Relaxed point defects in LaFSe (P63/mmc)

Each is one defect in a periodic cell, named by the atoms that it adds and removes. Nearby atoms may have rearranged, and its site needn't be the most stable one. Unless it was free, the lattice is the bulk crystal's, which may come from another functional.

One interstitial H atom (F16HLa16Se16, charge +1), loosely relaxed in r2SCAN:
49
Lattice="-6.3342 -3.6571 -8.2471 -6.3342 -3.6571 8.2471 -10.5571 3.6571 0" pbc="T T T"
La -14.717 -1.195 -6.257
F -12.645 -2.425 -6.172
F -8.396 -2.427 -6.172
La -10.529 -1.206 -6.137
Se -14.8 -3.594 -4.094
Se -10.534 -3.633 -4.104
Se -16.883 -0.047 -4.139
Se -12.685 0.021 -4.103
Se -8.398 -0.03 -4.107
H -6.465 -2.24 -3.893
La -10.549 -6.079 -2.068
F -12.666 -4.844 -2.057
La -12.686 -2.409 -2.074
La -10.544 1.245 -2.059
F -8.425 -4.845 -2.03
F -6.336 -1.27 -2.031
F -14.808 -1.186 -2.025
F -10.574 -1.187 -2.039
F -2.096 -1.195 -2.043
La -14.721 1.239 -1.953
La -16.898 -2.467 -1.929
La -8.516 -2.416 -1.934
Se -12.656 -7.289 -0.019
Se -18.987 -3.643 0.017
Se -14.785 -3.632 0.01
Se -10.554 -3.617 0.011
Se -12.65 0.029 0.026
Se -8.453 0.022 0.025
Se -4.225 0.021 0.016
Se -6.342 -3.651 0.05
La -12.653 -4.789 1.916
La -2.152 -1.199 2.002
F -10.579 -6.08 2.068
La -8.45 -4.857 2.107
F -16.882 -2.431 2.109
F -12.664 -2.383 2.063
F -8.462 -2.409 2.108
F -4.234 -2.42 2.078
La -14.786 -1.195 2.107
La -10.551 -1.158 2.122
La -6.345 -1.202 2.1
F -10.547 1.327 2.14
Se -10.587 -3.673 4.138
Se -6.33 -3.638 4.141
Se -12.645 0.052 4.15
La -12.666 -2.447 6.182
La -8.435 -2.42 6.176
F -14.762 -1.212 6.182
F -10.555 -1.224 6.208
